Relaxed structures from a DFT study of the reaction Te (adatom) + Si (top layer) → Te (top layer) + Si (adatom) (incorporation of an adatom) on clean Si(001)-2×1, strained by −1.5% in its plane

They can include metastable forms and reference structures, such as a clean host or a free molecule. Learned potentials proposed many of the starting structures, and made any amorphous part.

A slab (H32Si112Te), relaxed in r2SCAN+rVV10 with the first 64 atoms held:
145
Lattice="15.1441 0 0 0 15.1441 0 0 0 25" pbc="T T F"
H 1.893 0.771 6
H 5.679 0.771 6
H 9.465 0.771 6
H 13.251 0.771 6
H 1.893 3.015 6
H 5.679 3.015 6
H 9.465 3.015 6
H 13.251 3.015 6
H 1.893 4.557 6
H 5.679 4.557 6
H 9.465 4.557 6
H 13.251 4.557 6
H 1.893 6.801 6
H 5.679 6.801 6
H 9.465 6.801 6
H 13.251 6.801 6
H 1.893 8.343 6
H 5.679 8.343 6
H 9.465 8.343 6
H 13.251 8.343 6
H 1.893 10.587 6
H 5.679 10.587 6
H 9.465 10.587 6
H 13.251 10.587 6
H 1.893 12.129 6
H 5.679 12.129 6
H 9.465 12.129 6
H 13.251 12.129 6
H 1.893 14.373 6
H 5.679 14.373 6
H 9.465 14.373 6
H 13.251 14.373 6
Si 1.893 1.893 6.98
Si 5.679 1.893 6.98
Si 9.465 1.893 6.98
Si 13.251 1.893 6.98
Si 1.893 5.679 6.98
Si 5.679 5.679 6.98
Si 9.465 5.679 6.98
Si 13.251 5.679 6.98
Si 1.893 9.465 6.98
Si 5.679 9.465 6.98
Si 9.465 9.465 6.98
Si 13.251 9.465 6.98
Si 1.893 13.251 6.98
Si 5.679 13.251 6.98
Si 9.465 13.251 6.98
Si 13.251 13.251 6.98
Si 0 1.893 8.354
Si 3.786 1.893 8.354
Si 7.572 1.893 8.354
Si 11.358 1.893 8.354
Si 0 5.679 8.354
Si 3.786 5.679 8.354
Si 7.572 5.679 8.354
Si 11.358 5.679 8.354
Si 0 9.465 8.354
Si 3.786 9.465 8.354
Si 7.572 9.465 8.354
Si 11.358 9.465 8.354
Si 0 13.251 8.354
Si 3.786 13.251 8.354
Si 7.572 13.251 8.354
Si 11.358 13.251 8.354
Si 3.82 0.001 9.724
Si 7.535 0.003 9.733
Si 11.39 -0.001 9.712
Si 15.124 0.011 9.696
Si 3.832 3.788 9.715
Si 7.556 3.782 9.739
Si 11.397 3.78 9.743
Si 15.107 3.786 9.735
Si 3.813 7.57 9.732
Si 7.535 7.574 9.74
Si 11.395 7.574 9.723
Si 15.081 7.577 9.73
Si 15.12 11.349 9.717
Si 3.82 11.355 9.711
Si 7.537 11.355 9.725
Si 11.388 11.361 9.735
Si 1.885 0 11
Si 1.909 3.79 11
Si 1.869 7.573 11.003
Si 9.478 7.589 11.018
Si 9.454 11.331 11.032
Si 1.904 11.357 11.004
Si 9.472 15.122 11.014
Si 13.271 0.035 11.12
Si 9.477 3.774 11.062
Si 5.669 -0.001 11.192
Si 5.684 3.79 11.176
Si 13.252 3.795 11.216
Si 5.667 7.567 11.201
Si 13.226 7.599 11.209
Si 5.668 11.343 11.162
Si 13.269 11.329 11.167
Si 1.901 1.895 12.339
Si 1.869 13.253 12.347
Si 9.504 1.841 12.399
Si 1.89 5.68 12.35
Si 9.488 5.702 12.366
Si 1.878 9.464 12.35
Si 9.497 9.456 12.396
Si 9.39 13.237 12.366
Si 13.321 13.277 12.465
Si 5.659 1.902 12.594
Si 13.273 1.877 12.608
Si 5.67 5.668 12.619
Si 13.238 5.701 12.621
Si 5.658 9.466 12.604
Si 5.623 13.23 12.574
Si 13.193 9.488 12.66
Si 11.336 13.277 13.659
Si 7.702 5.534 13.832
Si 7.676 9.621 13.813
Si 0.112 1.775 13.882
Si 3.685 2.012 13.892
Si 7.642 1.98 13.87
Si 3.682 5.567 13.898
Si 0.088 5.803 13.891
Si 11.259 5.845 13.921
Si 0.072 9.356 13.881
Si 3.675 9.588 13.892
Si 7.566 13.049 13.878
Si 3.662 13.129 13.882
Si 0.062 13.369 13.882
Si 11.323 1.771 13.954
Si 11.21 9.492 14.001
Si 2.792 0 14.617
Si 0.976 3.793 14.626
Si 10.405 3.805 14.638
Si 2.793 7.579 14.632
Si 0.952 11.363 14.622
Si 8.365 15.068 14.611
Si 10.415 11.487 15.08
Si 10.648 14.994 15.19
Si 8.182 3.765 15.326
Si 3.189 3.787 15.393
Si 0.575 7.583 15.386
Te 8.107 7.579 15.376
Si 8.038 11.326 15.398
Si 3.17 11.364 15.393
Si 0.574 15.139 15.383
Si 10.865 7.628 15.487
Si 11.871 13.095 15.979

A slab (H32Si112Te), relaxed in r2SCAN+rVV10 with the first 64 atoms held:
145
Lattice="15.1441 0 0 0 15.1441 0 0 0 25" pbc="T T F"
H 1.893 0.771 6
H 5.679 0.771 6
H 9.465 0.771 6
H 13.251 0.771 6
H 1.893 3.015 6
H 5.679 3.015 6
H 9.465 3.015 6
H 13.251 3.015 6
H 1.893 4.557 6
H 5.679 4.557 6
H 9.465 4.557 6
H 13.251 4.557 6
H 1.893 6.801 6
H 5.679 6.801 6
H 9.465 6.801 6
H 13.251 6.801 6
H 1.893 8.343 6
H 5.679 8.343 6
H 9.465 8.343 6
H 13.251 8.343 6
H 1.893 10.587 6
H 5.679 10.587 6
H 9.465 10.587 6
H 13.251 10.587 6
H 1.893 12.129 6
H 5.679 12.129 6
H 9.465 12.129 6
H 13.251 12.129 6
H 1.893 14.373 6
H 5.679 14.373 6
H 9.465 14.373 6
H 13.251 14.373 6
Si 1.893 1.893 6.98
Si 5.679 1.893 6.98
Si 9.465 1.893 6.98
Si 13.251 1.893 6.98
Si 1.893 5.679 6.98
Si 5.679 5.679 6.98
Si 9.465 5.679 6.98
Si 13.251 5.679 6.98
Si 1.893 9.465 6.98
Si 5.679 9.465 6.98
Si 9.465 9.465 6.98
Si 13.251 9.465 6.98
Si 1.893 13.251 6.98
Si 5.679 13.251 6.98
Si 9.465 13.251 6.98
Si 13.251 13.251 6.98
Si 0 1.893 8.354
Si 3.786 1.893 8.354
Si 7.572 1.893 8.354
Si 11.358 1.893 8.354
Si 0 5.679 8.354
Si 3.786 5.679 8.354
Si 7.572 5.679 8.354
Si 11.358 5.679 8.354
Si 0 9.465 8.354
Si 3.786 9.465 8.354
Si 7.572 9.465 8.354
Si 11.358 9.465 8.354
Si 0 13.251 8.354
Si 3.786 13.251 8.354
Si 7.572 13.251 8.354
Si 11.358 13.251 8.354
Si 3.84 0.002 9.734
Si 7.541 0.005 9.739
Si 11.418 -0.001 9.724
Si 15.137 0.003 9.739
Si 3.793 3.788 9.728
Si 7.53 3.778 9.714
Si 11.368 3.781 9.719
Si 15.078 3.785 9.727
Si 3.836 7.572 9.721
Si 7.566 7.583 9.698
Si 11.421 7.574 9.714
Si 15.123 7.575 9.725
Si 3.806 11.352 9.733
Si 7.518 11.356 9.733
Si 11.379 11.36 9.722
Si 15.099 11.351 9.739
Si 1.928 0.016 11.041
Si 9.49 0.003 11.003
Si 1.854 3.763 11.019
Si 9.444 3.789 11.016
Si 1.911 7.552 11.012
Si 9.489 7.572 10.979
Si 1.883 11.333 11.042
Si 9.451 11.353 11.014
Si 5.722 7.607 11.139
Si 5.686 0.028 11.217
Si 5.671 3.754 11.152
Si 13.207 3.769 11.179
Si 13.269 7.573 11.183
Si 5.653 11.371 11.201
Si 13.223 11.366 11.187
Si 13.275 15.141 11.19
Si 9.451 5.701 12.334
Si 9.479 9.443 12.334
Si 9.469 13.254 12.348
Si 1.915 1.906 12.412
Si 9.458 1.892 12.358
Si 1.807 5.665 12.355
Si 1.922 9.413 12.4
Si 1.902 13.242 12.363
Si 5.738 5.69 12.469
Si 13.239 1.883 12.61
Si 13.184 5.67 12.573
Si 5.694 9.463 12.611
Si 13.223 9.472 12.594
Si 5.672 13.267 12.62
Si 13.25 13.252 12.618
Si 5.632 1.922 12.661
Si 3.751 5.69 13.652
Si 7.672 5.531 13.81
Si 7.714 9.621 13.821
Si 11.256 1.779 13.901
Si 0.074 2.005 13.893
Si 7.649 2.008 13.888
Si 15.134 5.495 13.872
Si 11.219 5.798 13.876
Si 11.244 9.341 13.889
Si 0.061 9.576 13.884
Si 0.102 13.148 13.888
Si 7.668 13.158 13.88
Si 3.694 13.393 13.915
Si 11.26 13.368 13.899
Si 3.65 1.949 13.998
Si 3.744 9.357 13.951
Si 0.98 0.017 14.641
Si 8.557 0.014 14.639
Si 10.338 3.782 14.608
Si 0.791 7.515 14.591
Si 10.361 11.36 14.611
Si 2.817 11.377 14.665
Si 2.857 3.928 15.098
Si 3.072 7.426 15.169
Si 10.771 0.002 15.397
Si 3.186 0.051 15.378
Si 0.48 3.778 15.412
Si 8.119 3.8 15.356
Te 8.101 7.57 15.362
Si 0.591 11.353 15.367
Si 8.147 11.366 15.354
Si 10.853 7.565 15.455
Si 4.304 5.555 15.984

A slab (H32Si112Te), relaxed in r2SCAN+rVV10 with the first 64 atoms held:
145
Lattice="15.1441 0 0 0 15.1441 0 0 0 25" pbc="T T F"
H 1.893 0.771 6
H 5.679 0.771 6
H 9.465 0.771 6
H 13.251 0.771 6
H 1.893 3.015 6
H 5.679 3.015 6
H 9.465 3.015 6
H 13.251 3.015 6
H 1.893 4.557 6
H 5.679 4.557 6
H 9.465 4.557 6
H 13.251 4.557 6
H 1.893 6.801 6
H 5.679 6.801 6
H 9.465 6.801 6
H 13.251 6.801 6
H 1.893 8.343 6
H 5.679 8.343 6
H 9.465 8.343 6
H 13.251 8.343 6
H 1.893 10.587 6
H 5.679 10.587 6
H 9.465 10.587 6
H 13.251 10.587 6
H 1.893 12.129 6
H 5.679 12.129 6
H 9.465 12.129 6
H 13.251 12.129 6
H 1.893 14.373 6
H 5.679 14.373 6
H 9.465 14.373 6
H 13.251 14.373 6
Si 1.893 1.893 6.98
Si 5.679 1.893 6.98
Si 9.465 1.893 6.98
Si 13.251 1.893 6.98
Si 1.893 5.679 6.98
Si 5.679 5.679 6.98
Si 9.465 5.679 6.98
Si 13.251 5.679 6.98
Si 1.893 9.465 6.98
Si 5.679 9.465 6.98
Si 9.465 9.465 6.98
Si 13.251 9.465 6.98
Si 1.893 13.251 6.98
Si 5.679 13.251 6.98
Si 9.465 13.251 6.98
Si 13.251 13.251 6.98
Si 0 1.893 8.354
Si 3.786 1.893 8.354
Si 7.572 1.893 8.354
Si 11.358 1.893 8.354
Si 0 5.679 8.354
Si 3.786 5.679 8.354
Si 7.572 5.679 8.354
Si 11.358 5.679 8.354
Si 0 9.465 8.354
Si 3.786 9.465 8.354
Si 7.572 9.465 8.354
Si 11.358 9.465 8.354
Si 0 13.251 8.354
Si 3.786 13.251 8.354
Si 7.572 13.251 8.354
Si 11.358 13.251 8.354
Si 0.003 0.011 9.704
Si 3.844 0.001 9.718
Si 7.555 0.003 9.724
Si 11.411 -0.001 9.721
Si 3.806 3.788 9.722
Si 7.534 3.781 9.746
Si 11.374 3.78 9.736
Si 15.079 3.786 9.728
Si 3.841 7.57 9.723
Si 7.557 7.574 9.732
Si 11.417 7.574 9.731
Si 15.109 7.577 9.739
Si 15.093 11.349 9.709
Si 3.795 11.355 9.719
Si 7.517 11.355 9.732
Si 11.369 11.361 9.725
Si 1.922 -0.001 11.002
Si 1.869 3.791 10.999
Si 1.913 7.576 11.003
Si 9.495 7.588 11.019
Si 9.441 11.328 11.027
Si 1.862 11.355 11.003
Si 9.486 15.12 11.013
Si 13.3 0.036 11.137
Si 9.46 3.77 11.063
Si 5.654 3.79 11.189
Si 13.22 3.796 11.202
Si 5.699 7.567 11.187
Si 13.258 7.6 11.223
Si 5.638 11.344 11.176
Si 13.239 11.33 11.153
Si 5.699 15.142 11.179
Si 1.897 1.897 12.339
Si 1.891 5.682 12.347
Si 1.867 13.25 12.346
Si 9.501 1.836 12.403
Si 9.488 5.7 12.364
Si 1.882 9.466 12.356
Si 9.499 9.457 12.396
Si 9.388 13.231 12.359
Si 13.318 13.266 12.469
Si 5.655 1.892 12.595
Si 13.27 1.89 12.61
Si 5.67 5.68 12.618
Si 13.238 5.691 12.622
Si 5.664 9.454 12.603
Si 5.624 13.242 12.575
Si 13.195 9.499 12.661
Si 11.328 13.279 13.656
Si 7.701 5.546 13.831
Si 7.68 9.626 13.816
Si 3.68 1.776 13.892
Si 0.109 2.013 13.884
Si 7.634 1.982 13.879
Si 0.093 5.575 13.886
Si 3.683 5.793 13.896
Si 11.26 5.842 13.921
Si 3.683 9.352 13.894
Si 0.073 9.591 13.891
Si 0.059 13.143 13.885
Si 7.569 13.059 13.876
Si 3.661 13.356 13.877
Si 11.32 1.781 13.956
Si 11.211 9.503 14.001
Si 2.792 3.786 14.63
Si 10.393 3.81 14.642
Si 0.971 7.587 14.631
Si 2.775 11.352 14.625
Si 0.972 15.139 14.619
Si 8.375 15.076 14.604
Si 10.407 11.494 15.081
Si 10.654 15.001 15.188
Si 8.167 3.774 15.327
Si 0.577 3.793 15.387
Si 3.187 7.574 15.39
Te 8.12 7.585 15.38
Si 8.027 11.334 15.405
Si 0.554 11.37 15.387
Si 3.188 15.133 15.385
Si 10.873 7.632 15.48
Si 11.87 13.097 15.977

A slab (H32Si112Te), relaxed in r2SCAN+rVV10 with the first 64 atoms held:
145
Lattice="15.1441 0 0 0 15.1441 0 0 0 25" pbc="T T F"
H 1.893 0.771 6
H 5.679 0.771 6
H 9.465 0.771 6
H 13.251 0.771 6
H 1.893 3.015 6
H 5.679 3.015 6
H 9.465 3.015 6
H 13.251 3.015 6
H 1.893 4.557 6
H 5.679 4.557 6
H 9.465 4.557 6
H 13.251 4.557 6
H 1.893 6.801 6
H 5.679 6.801 6
H 9.465 6.801 6
H 13.251 6.801 6
H 1.893 8.343 6
H 5.679 8.343 6
H 9.465 8.343 6
H 13.251 8.343 6
H 1.893 10.587 6
H 5.679 10.587 6
H 9.465 10.587 6
H 13.251 10.587 6
H 1.893 12.129 6
H 5.679 12.129 6
H 9.465 12.129 6
H 13.251 12.129 6
H 1.893 14.373 6
H 5.679 14.373 6
H 9.465 14.373 6
H 13.251 14.373 6
Si 1.893 1.893 6.98
Si 5.679 1.893 6.98
Si 9.465 1.893 6.98
Si 13.251 1.893 6.98
Si 1.893 5.679 6.98
Si 5.679 5.679 6.98
Si 9.465 5.679 6.98
Si 13.251 5.679 6.98
Si 1.893 9.465 6.98
Si 5.679 9.465 6.98
Si 9.465 9.465 6.98
Si 13.251 9.465 6.98
Si 1.893 13.251 6.98
Si 5.679 13.251 6.98
Si 9.465 13.251 6.98
Si 13.251 13.251 6.98
Si 0 1.893 8.354
Si 3.786 1.893 8.354
Si 7.572 1.893 8.354
Si 11.358 1.893 8.354
Si 0 5.679 8.354
Si 3.786 5.679 8.354
Si 7.572 5.679 8.354
Si 11.358 5.679 8.354
Si 0 9.465 8.354
Si 3.786 9.465 8.354
Si 7.572 9.465 8.354
Si 11.358 9.465 8.354
Si 0 13.251 8.354
Si 3.786 13.251 8.354
Si 7.572 13.251 8.354
Si 11.358 13.251 8.354
Si 3.837 0.009 9.708
Si 7.566 -0.001 9.728
Si 11.425 0.001 9.725
Si 15.135 0.003 9.72
Si 3.82 3.781 9.738
Si 7.527 3.786 9.742
Si 11.366 3.782 9.739
Si 15.085 3.787 9.724
Si 3.845 7.572 9.727
Si 7.544 7.578 9.727
Si 11.405 7.581 9.736
Si 15.122 7.571 9.722
Si 3.782 11.347 9.704
Si 7.528 11.356 9.727
Si 11.379 11.356 9.724
Si 15.085 11.357 9.72
Si 1.924 0.002 11.002
Si 9.505 0.027 11.017
Si 1.871 3.782 11.001
Si 1.913 7.567 11
Si 9.468 7.606 11.022
Si 1.864 11.358 11.004
Si 9.456 11.375 11.025
Si 9.442 3.778 11.056
Si 5.632 11.321 11.136
Si 5.689 0.027 11.152
Si 13.294 0.016 11.179
Si 5.673 3.755 11.22
Si 13.226 3.79 11.187
Si 5.702 7.559 11.2
Si 13.275 7.568 11.188
Si 13.23 11.359 11.181
Si 1.888 5.676 12.346
Si 1.881 9.46 12.343
Si 1.915 13.252 12.346
Si 1.9 1.891 12.353
Si 9.444 1.88 12.416
Si 9.464 5.715 12.35
Si 9.438 9.503 12.397
Si 9.548 13.273 12.355
Si 5.603 13.236 12.467
Si 13.253 1.902 12.606
Si 5.668 5.665 12.623
Si 13.236 5.68 12.61
Si 5.638 9.463 12.61
Si 13.256 9.465 12.596
Si 13.299 13.261 12.578
Si 5.716 1.856 12.663
Si 7.598 13.229 13.64
Si 7.695 5.501 13.832
Si 3.699 1.766 13.895
Si 11.282 1.774 13.901
Si 0.096 2.005 13.887
Si 0.086 5.565 13.884
Si 3.678 5.78 13.894
Si 11.241 5.806 13.886
Si 3.664 9.341 13.893
Si 11.272 9.345 13.885
Si 0.091 9.582 13.891
Si 7.629 9.614 13.884
Si 0.12 13.149 13.876
Si 3.721 13.359 13.887
Si 11.354 13.437 13.886
Si 7.7 1.822 13.993
Si 1.006 0.008 14.625
Si 2.794 3.768 14.631
Si 10.381 3.777 14.617
Si 0.974 7.57 14.628
Si 2.807 11.364 14.621
Si 10.537 11.414 14.574
Si 8.499 14.997 15.1
Si 8.259 11.503 15.17
Si 8.173 3.741 15.325
Si 10.873 0.009 15.426
Si 0.576 3.786 15.383
Si 3.188 7.561 15.394
Te 8.118 7.559 15.399
Si 0.59 11.37 15.381
Si 3.226 15.131 15.391
Si 10.866 7.578 15.459
Si 7.027 13.391 15.962

A slab (H32Si112Te), relaxed in r2SCAN+rVV10 with the first 64 atoms held:
145
Lattice="15.1441 0 0 0 15.1441 0 0 0 25" pbc="T T F"
H 1.893 0.771 6
H 5.679 0.771 6
H 9.465 0.771 6
H 13.251 0.771 6
H 1.893 3.015 6
H 5.679 3.015 6
H 9.465 3.015 6
H 13.251 3.015 6
H 1.893 4.557 6
H 5.679 4.557 6
H 9.465 4.557 6
H 13.251 4.557 6
H 1.893 6.801 6
H 5.679 6.801 6
H 9.465 6.801 6
H 13.251 6.801 6
H 1.893 8.343 6
H 5.679 8.343 6
H 9.465 8.343 6
H 13.251 8.343 6
H 1.893 10.587 6
H 5.679 10.587 6
H 9.465 10.587 6
H 13.251 10.587 6
H 1.893 12.129 6
H 5.679 12.129 6
H 9.465 12.129 6
H 13.251 12.129 6
H 1.893 14.373 6
H 5.679 14.373 6
H 9.465 14.373 6
H 13.251 14.373 6
Si 1.893 1.893 6.98
Si 5.679 1.893 6.98
Si 9.465 1.893 6.98
Si 13.251 1.893 6.98
Si 1.893 5.679 6.98
Si 5.679 5.679 6.98
Si 9.465 5.679 6.98
Si 13.251 5.679 6.98
Si 1.893 9.465 6.98
Si 5.679 9.465 6.98
Si 9.465 9.465 6.98
Si 13.251 9.465 6.98
Si 1.893 13.251 6.98
Si 5.679 13.251 6.98
Si 9.465 13.251 6.98
Si 13.251 13.251 6.98
Si 0 1.893 8.354
Si 3.786 1.893 8.354
Si 7.572 1.893 8.354
Si 11.358 1.893 8.354
Si 0 5.679 8.354
Si 3.786 5.679 8.354
Si 7.572 5.679 8.354
Si 11.358 5.679 8.354
Si 0 9.465 8.354
Si 3.786 9.465 8.354
Si 7.572 9.465 8.354
Si 11.358 9.465 8.354
Si 0 13.251 8.354
Si 3.786 13.251 8.354
Si 7.572 13.251 8.354
Si 11.358 13.251 8.354
Si 3.844 0 9.724
Si 3.803 3.785 9.723
Si 7.527 3.793 9.74
Si 11.378 3.788 9.728
Si 15.075 3.788 9.732
Si 0 7.561 9.707
Si 3.844 7.57 9.722
Si 7.546 7.57 9.721
Si 11.411 7.572 9.718
Si 3.801 11.359 9.722
Si 7.513 11.359 9.728
Si 11.372 11.361 9.72
Si 15.099 11.369 9.707
Si 7.567 15.141 9.74
Si 11.41 15.141 9.738
Si 15.108 15.14 9.739
Si 1.865 3.782 11
Si 9.461 3.805 11.036
Si 1.92 7.572 11.005
Si 9.48 7.591 10.998
Si 1.866 11.359 11.003
Si 9.441 11.378 11.011
Si 1.914 15.14 11
Si 9.499 15.123 11.05
Si 13.293 7.544 11.141
Si 13.243 11.397 11.146
Si 5.651 3.778 11.19
Si 13.212 3.783 11.21
Si 5.698 7.57 11.187
Si 5.645 11.366 11.185
Si 5.702 15.141 11.187
Si 13.256 15.123 11.224
Si 1.887 1.889 12.345
Si 1.887 5.675 12.344
Si 9.4 9.477 12.331
Si 9.466 1.899 12.364
Si 9.477 5.726 12.369
Si 1.874 9.466 12.35
Si 1.884 13.25 12.352
Si 9.486 13.229 12.416
Si 13.317 9.467 12.458
Si 5.672 1.886 12.611
Si 13.239 1.886 12.629
Si 5.652 5.674 12.605
Si 13.247 5.695 12.622
Si 5.642 9.467 12.594
Si 5.674 13.255 12.61
Si 13.207 13.223 12.665
Si 11.322 9.464 13.645
Si 7.675 5.509 13.82
Si 7.641 9.675 13.821
Si 3.682 1.78 13.889
Si 11.255 1.763 13.922
Si 0.093 1.996 13.89
Si 7.663 1.97 13.884
Si 0.094 5.559 13.89
Si 3.673 5.795 13.899
Si 11.261 5.783 13.942
Si 3.668 9.361 13.887
Si 0.059 9.576 13.881
Si 0.083 13.127 13.891
Si 7.646 13.104 13.9
Si 3.685 13.365 13.89
Si 11.221 13.205 14.004
Si 2.788 3.784 14.632
Si 0.959 7.578 14.624
Si 2.78 11.366 14.629
Si 0.982 15.13 14.631
Si 8.541 15.102 14.645
Si 10.334 3.761 14.67
Si 10.416 11.223 15.086
Si 10.67 7.74 15.17
Te 8.005 7.581 15.349
Si 3.198 0 15.388
Si 0.572 3.778 15.391
Si 8.111 3.77 15.361
Si 3.178 7.583 15.389
Si 0.557 11.346 15.387
Si 8.04 11.338 15.429
Si 10.747 15.1 15.375
Si 11.847 9.589 15.994

A slab (H32Si112Te), relaxed in r2SCAN+rVV10 with the first 64 atoms held:
145
Lattice="15.1441 0 0 0 15.1441 0 0 0 25" pbc="T T F"
H 1.893 0.771 6
H 5.679 0.771 6
H 9.465 0.771 6
H 13.251 0.771 6
H 1.893 3.015 6
H 5.679 3.015 6
H 9.465 3.015 6
H 13.251 3.015 6
H 1.893 4.557 6
H 5.679 4.557 6
H 9.465 4.557 6
H 13.251 4.557 6
H 1.893 6.801 6
H 5.679 6.801 6
H 9.465 6.801 6
H 13.251 6.801 6
H 1.893 8.343 6
H 5.679 8.343 6
H 9.465 8.343 6
H 13.251 8.343 6
H 1.893 10.587 6
H 5.679 10.587 6
H 9.465 10.587 6
H 13.251 10.587 6
H 1.893 12.129 6
H 5.679 12.129 6
H 9.465 12.129 6
H 13.251 12.129 6
H 1.893 14.373 6
H 5.679 14.373 6
H 9.465 14.373 6
H 13.251 14.373 6
Si 1.893 1.893 6.98
Si 5.679 1.893 6.98
Si 9.465 1.893 6.98
Si 13.251 1.893 6.98
Si 1.893 5.679 6.98
Si 5.679 5.679 6.98
Si 9.465 5.679 6.98
Si 13.251 5.679 6.98
Si 1.893 9.465 6.98
Si 5.679 9.465 6.98
Si 9.465 9.465 6.98
Si 13.251 9.465 6.98
Si 1.893 13.251 6.98
Si 5.679 13.251 6.98
Si 9.465 13.251 6.98
Si 13.251 13.251 6.98
Si 0 1.893 8.354
Si 3.786 1.893 8.354
Si 7.572 1.893 8.354
Si 11.358 1.893 8.354
Si 0 5.679 8.354
Si 3.786 5.679 8.354
Si 7.572 5.679 8.354
Si 11.358 5.679 8.354
Si 0 9.465 8.354
Si 3.786 9.465 8.354
Si 7.572 9.465 8.354
Si 11.358 9.465 8.354
Si 0 13.251 8.354
Si 3.786 13.251 8.354
Si 7.572 13.251 8.354
Si 11.358 13.251 8.354
Si 3.806 -0.001 9.73
Si 11.365 -0.001 9.736
Si 3.837 3.783 9.719
Si 7.564 3.792 9.736
Si 11.411 3.788 9.737
Si 15.107 3.789 9.737
Si 3.807 7.572 9.722
Si 7.521 7.572 9.724
Si 11.389 7.572 9.709
Si 15.11 7.559 9.703
Si 3.842 11.36 9.719
Si 7.549 11.361 9.727
Si 11.408 11.358 9.722
Si 15.142 11.368 9.711
Si 7.524 15.138 9.744
Si 15.069 15.141 9.734
Si 1.861 -0.001 11
Si 1.909 3.783 11
Si 9.494 3.811 11.044
Si 1.874 7.573 11.004
Si 9.459 7.599 10.99
Si 1.921 11.36 11.007
Si 9.483 11.382 11.012
Si 13.256 7.531 11.137
Si 13.29 11.388 11.147
Si 9.448 15.13 11.052
Si 5.698 3.768 11.179
Si 13.256 3.788 11.224
Si 5.656 7.58 11.183
Si 5.691 11.372 11.184
Si 5.652 15.131 11.203
Si 13.204 15.131 11.213
Si 1.884 1.891 12.346
Si 1.886 5.677 12.343
Si 9.405 9.48 12.331
Si 9.463 1.905 12.375
Si 9.531 5.744 12.36
Si 1.876 9.464 12.352
Si 9.439 13.231 12.413
Si 1.885 13.254 12.353
Si 13.325 9.453 12.452
Si 5.671 1.887 12.617
Si 13.234 1.883 12.634
Si 5.625 5.671 12.575
Si 13.23 5.696 12.645
Si 5.64 9.471 12.595
Si 5.691 13.245 12.634
Si 13.221 13.227 12.641
Si 11.33 9.451 13.636
Si 7.66 5.634 13.753
Si 7.641 9.687 13.813
Si 7.652 1.743 13.91
Si 0.09 1.774 13.895
Si 3.678 1.997 13.888
Si 11.245 1.971 13.925
Si 3.67 5.56 13.899
Si 0.093 5.793 13.89
Si 0.06 9.35 13.881
Si 3.67 9.582 13.893
Si 3.685 13.127 13.892
Si 7.672 13.195 13.927
Si 0.082 13.361 13.887
Si 11.24 5.675 13.978
Si 11.246 13.099 13.98
Si 0.979 3.782 14.631
Si 2.781 7.575 14.624
Si 0.957 11.35 14.625
Si 2.792 15.131 14.63
Si 8.598 3.706 14.659
Si 10.31 15.112 14.684
Si 10.742 7.708 15.136
Si 10.358 11.182 15.101
Si 8.095 15.069 15.34
Si 3.195 3.774 15.393
Si 10.794 3.798 15.384
Si 0.561 7.578 15.384
Te 8.067 7.592 15.369
Si 3.174 11.354 15.395
Si 7.994 11.363 15.396
Si 0.577 15.137 15.391
Si 11.846 9.6 15.983
